Relaxed structures: Fd-3m Ca2Nb2O7(110) on Fd-3m Gd2Ti2O7(110)

1 cell of Ca2Nb2O7(110) on 1 of Gd2Ti2O7(110), with [1-10] along [1-10]; the film is strained by −2.7% and −2.7% in the plane and +2.5% along its normal. The learned potential PET-MAD placed the film on the substrate, for up to three pairs of terminations. DFT then relaxed up to 6 Å on each side of the interface, with the rest of the substrate held and the rest of the film rigid, and the same atoms of each slab alone.

The interface (20 Ca, 24 Gd, 20 Nb, 154 O and 24 Ti atoms), relaxed in r2SCAN+rVV10:
242
Lattice="7.1646 0 0 0 10.1322 0 0 0 53.76" pbc="T T F"
O 2.019 7.668 6.537
O 5.14 7.67 6.535
Ti 3.579 8.652 6.886
Gd 7.162 9.117 6.861
O 2.165 0.037 7.068
O 5.001 0.038 7.068
O 0.003 0.844 8.2
O -0.001 4.925 8.413
O 3.583 1.971 8.475
O 3.581 5.237 8.482
Gd 1.806 6.44 8.51
Gd 5.359 6.439 8.509
O 7.163 7.857 8.543
Ti 1.88 1.105 8.567
Ti 5.284 1.106 8.565
O 3.582 8.11 8.6
O 1.452 2.629 9.79
O 5.713 2.629 9.787
Gd 3.585 3.728 9.985
Ti 0 3.934 9.966
O 2.018 10.125 9.999
O 5.145 10.126 9.999
Gd 0.002 8.747 10.488
Ti 3.584 8.808 10.457
O 1.447 5.11 10.603
O 5.716 5.109 10.6
O 2.129 7.631 10.645
O 5.037 7.632 10.646
O 3.581 2.607 11.987
O 7.163 3.006 12.049
O 7.163 0.065 12.107
Gd 1.729 1.419 12.059
Gd 5.431 1.415 12.063
O 3.585 5.589 12.113
Ti 1.809 6.254 12.075
Ti 5.376 6.258 12.076
O 0 7.163 12.089
O 3.583 9.737 12.05
O 1.461 5.066 13.509
O 5.704 5.066 13.509
O 2.122 7.599 13.509
O 5.043 7.599 13.509
Ti 0 3.8 13.839
Gd 3.582 3.8 13.839
Gd 0 8.866 13.839
Ti 3.582 8.866 13.839
O 2.122 0 14.17
O 5.043 0 14.17
O 1.461 2.533 14.17
O 5.704 2.533 14.17
O 0 0.468 15.63
Ti 1.791 1.266 15.63
Ti 5.373 1.266 15.63
O 3.582 2.066 15.63
O 0 4.598 15.63
O 3.582 5.066 15.63
Gd 1.791 6.333 15.63
Gd 5.373 6.333 15.63
O 0 7.599 15.63
O 3.582 8.067 15.63
O 2.122 0 17.091
O 5.043 0 17.091
O 1.461 2.533 17.091
O 5.704 2.533 17.091
Ti 0 3.8 17.422
Gd 3.582 3.8 17.422
Gd 0 8.866 17.422
Ti 3.582 8.866 17.422
O 1.461 5.066 17.752
O 5.704 5.066 17.752
O 2.122 7.599 17.752
O 5.043 7.599 17.752
O 0 0 19.213
Gd 1.791 1.266 19.213
Gd 5.373 1.266 19.213
O 3.582 2.533 19.213
O 0 3.001 19.213
O 3.582 5.534 19.213
Ti 1.791 6.333 19.213
Ti 5.373 6.333 19.213
O 0 7.132 19.213
O 3.582 9.665 19.213
O 1.461 5.066 20.673
O 5.704 5.066 20.673
O 2.122 7.599 20.673
O 5.043 7.599 20.673
Ti 0 3.8 21.004
Gd 3.582 3.8 21.004
Gd 0 8.866 21.004
Ti 3.582 8.866 21.004
O 2.122 0 21.335
O 5.043 0 21.335
O 1.461 2.533 21.335
O 5.704 2.533 21.335
O 0.001 0.483 22.786
Ti 1.794 1.258 22.78
Ti 5.377 1.258 22.781
O 3.583 2.063 22.794
O 0 4.586 22.785
O 3.582 5.067 22.794
Gd 1.786 6.332 22.78
Gd 5.381 6.327 22.778
O 0 7.611 22.804
O 3.582 8.088 22.784
O 2.128 0.008 24.248
O 5.039 0.006 24.248
O 1.452 2.52 24.258
O 5.714 2.519 24.258
Ti 3.583 8.896 24.547
Ti 0.002 3.742 24.572
Gd 3.583 3.791 24.605
Gd 7.158 8.86 24.646
O 1.475 5.051 24.867
O 5.688 5.05 24.867
O 2.133 7.609 24.887
O 5.03 7.608 24.888
O 3.582 5.55 26.336
Ti 1.772 6.309 26.27
Ti 5.398 6.306 26.271
O -0.001 7.056 26.265
O 0 -0.001 26.426
Gd 1.779 1.287 26.386
Gd 5.389 1.291 26.393
O 3.582 2.571 26.434
O 0.002 3.034 26.377
O 3.584 9.702 26.37
O 2.149 7.604 27.742
O 5.016 7.602 27.744
O 1.436 5.095 27.769
O 5.728 5.092 27.768
Ti 0.001 3.975 28.131
Gd 3.577 4.02 28.226
Nb 3.585 8.744 28.15
Ca 0 8.753 28.251
O 2.165 0.069 28.523
O 4.999 0.068 28.525
O 1.449 2.601 28.499
O 5.718 2.598 28.498
Nb 1.776 1.345 29.933
Nb 5.366 1.356 29.937
O 7.161 0.61 29.992
O 3.579 2.142 29.962
O 0 4.517 30.012
O 3.581 8.225 30.03
O 3.581 5.104 30.055
Ca 1.757 6.392 30.105
Ca 5.406 6.39 30.102
O 7.164 7.673 30.108
O 2.18 0.083 31.425
O 4.986 0.08 31.425
O 1.424 2.572 31.466
O 5.742 2.571 31.467
Nb 0.003 3.83 31.839
Ca 3.58 3.836 31.949
Nb 3.583 8.991 31.906
Ca 7.162 8.97 31.922
O 1.407 5.137 32.29
O 5.754 5.134 32.289
O 2.178 7.672 32.305
O 4.983 7.669 32.303
O 3.58 5.651 33.744
Nb 1.786 6.4 33.739
Nb 5.373 6.394 33.736
O 7.162 7.145 33.744
O 0 0.049 33.776
Ca 1.775 1.36 33.773
Ca 5.389 1.361 33.779
O 3.582 2.628 33.779
O 0.001 3.179 33.758
O 3.583 9.656 33.759
O 1.405 5.148 35.2
O 5.757 5.144 35.196
O 2.176 7.666 35.195
O 4.988 7.664 35.192
Nb 0 3.873 35.627
Ca 3.58 3.869 35.627
Ca 0 8.939 35.628
Nb 3.583 8.937 35.624
O 2.177 0.078 36.058
O 4.987 0.08 36.057
O 1.403 2.598 36.061
O 5.76 2.599 36.059
O 7.163 0.598 37.517
Nb 1.791 1.335 37.514
Nb 5.372 1.339 37.515
O 3.582 2.076 37.511
O 7.163 4.558 37.514
O 3.581 5.106 37.515
Ca 1.793 6.406 37.516
Ca 5.371 6.405 37.512
O 0 7.702 37.515
O 3.585 8.254 37.514
O 2.175 0.078 38.972
O 4.987 0.082 38.975
O 1.406 2.598 38.968
O 5.758 2.6 38.97
Nb 0.001 3.871 39.399
Ca 3.582 3.873 39.403
Nb 3.582 8.939 39.402
Ca 7.163 8.935 39.403
O 1.405 5.146 39.833
O 5.76 5.144 39.833
O 2.177 7.665 39.835
O 4.985 7.664 39.836
O 7.163 0.04 41.29
Ca 1.789 1.339 41.287
Ca 5.375 1.34 41.291
O 3.582 2.636 41.29
O 0.003 3.188 41.29
O 3.581 5.664 41.292
Nb 1.79 6.405 41.29
Nb 5.373 6.402 41.289
O 0 7.142 41.286
O 3.581 9.624 41.289
O 1.383 5.191 42.708
O 5.78 5.191 42.709
O 2.151 7.744 42.734
O 5.013 7.742 42.731
Ca 0 8.826 43.032
Nb 3.584 8.889 43.078
Ca 3.582 3.932 43.17
Nb 0.001 3.917 43.361
O 2.106 0.082 43.663
O 5.056 0.082 43.663
O 1.466 2.655 43.676
O 5.704 2.65 43.672
O 3.579 5.324 44.834
O 7.162 4.727 45.001
O 7.163 7.859 45.013
O 3.587 8.223 44.969
Nb 1.878 1.287 45.057
Nb 5.288 1.286 45.059
Ca 1.741 6.345 45.118
Ca 5.418 6.346 45.113
O 3.585 2.181 45.263
O 0.003 1.307 45.571
O 2.216 0.164 46.545
O 4.958 0.16 46.544
Nb 3.583 8.673 46.782
Ca 7.163 8.93 46.826
O 2.086 7.745 47.28
O 5.074 7.742 47.291

The strained slab of Fd-3m Ca2Nb2O7(110) alone (20 Ca, 20 Nb and 70 O atoms), relaxed in r2SCAN+rVV10:
110
Lattice="7.1646 0 0 0 10.1322 0 0 0 33.6" pbc="T T F"
O 2.089 7.767 7.021
O 5.07 7.768 7.019
Nb 3.58 8.69 7.533
Ca 7.161 8.934 7.463
O 2.208 0.186 7.762
O 4.957 0.185 7.763
O -0.001 1.372 8.728
O 3.582 2.176 9.091
Nb 1.871 1.288 9.247
Nb 5.292 1.288 9.247
Ca 1.772 6.419 9.226
Ca 5.388 6.417 9.225
O 7.164 4.747 9.254
O 7.162 7.914 9.304
O 3.581 8.241 9.341
O 3.58 5.332 9.464
O 2.08 0.071 10.618
O 5.081 0.071 10.618
O 1.462 2.654 10.671
O 5.702 2.654 10.672
Nb -0.001 3.917 10.861
Ca 3.581 3.928 11.093
Nb 3.581 8.9 11.269
Ca 7.163 8.859 11.316
O 1.371 5.18 11.584
O 5.788 5.179 11.581
O 2.168 7.731 11.6
O 4.994 7.731 11.6
O 7.163 0.089 13.046
Ca 1.732 1.488 13.049
O 3.58 2.685 13.024
O 3.581 5.705 13.006
Nb 1.764 6.336 13.032
Nb 5.404 6.335 13.031
O 7.164 7.178 13.033
O 3.581 9.724 12.994
Ca 5.429 1.488 13.052
O -0.001 3.225 13.067
O 1.404 5.145 14.474
O 5.756 5.141 14.471
O 2.175 7.663 14.469
O 4.987 7.661 14.467
Ca 3.579 3.866 14.902
Nb 7.164 3.869 14.901
Nb 3.582 8.934 14.898
Ca 7.163 8.936 14.902
O 2.176 0.075 15.332
O 4.986 0.077 15.332
O 1.402 2.595 15.335
O 5.759 2.595 15.334
O 7.162 0.595 16.791
Nb 1.79 1.332 16.788
Nb 5.371 1.336 16.79
O 3.581 2.073 16.785
O 7.162 4.554 16.788
O 3.58 5.103 16.79
Ca 1.792 6.403 16.791
Ca 5.37 6.402 16.787
O 7.163 7.699 16.789
O 3.584 8.251 16.789
O 2.174 0.075 18.246
O 4.986 0.079 18.25
O 1.405 2.595 18.242
O 5.757 2.597 18.245
Nb 0 3.868 18.674
Ca 3.581 3.87 18.678
Nb 3.581 8.935 18.677
Ca 7.162 8.932 18.677
O 1.404 5.143 19.107
O 5.758 5.141 19.108
O 2.176 7.662 19.109
O 4.984 7.661 19.111
O 7.162 0.037 20.565
Ca 1.788 1.335 20.562
Ca 5.374 1.337 20.566
O 3.581 2.633 20.565
O 0.002 3.185 20.564
O 3.58 5.661 20.567
Nb 1.789 6.402 20.565
Nb 5.372 6.398 20.564
O 7.163 7.139 20.56
O 3.58 9.621 20.564
O 1.382 5.188 21.982
O 5.779 5.188 21.983
O 2.15 7.741 22.008
O 5.012 7.739 22.006
Ca 7.163 8.823 22.306
Ca 3.581 3.929 22.445
Nb 3.583 8.886 22.352
Nb 0 3.914 22.635
O 2.104 0.079 22.938
O 5.055 0.079 22.938
O 5.703 2.647 22.946
O 1.465 2.652 22.951
O 3.578 5.321 24.108
O 3.585 8.22 24.244
Nb 1.877 1.284 24.332
Nb 5.287 1.283 24.333
O 7.161 4.723 24.276
O 7.162 7.856 24.287
Ca 1.74 6.342 24.392
Ca 5.417 6.343 24.387
O 3.584 2.178 24.538
O 0.002 1.304 24.846
O 2.215 0.161 25.82
O 4.957 0.157 25.818
Nb 3.582 8.669 26.057
Ca 7.162 8.927 26.101
O 2.084 7.742 26.555
O 5.073 7.739 26.566
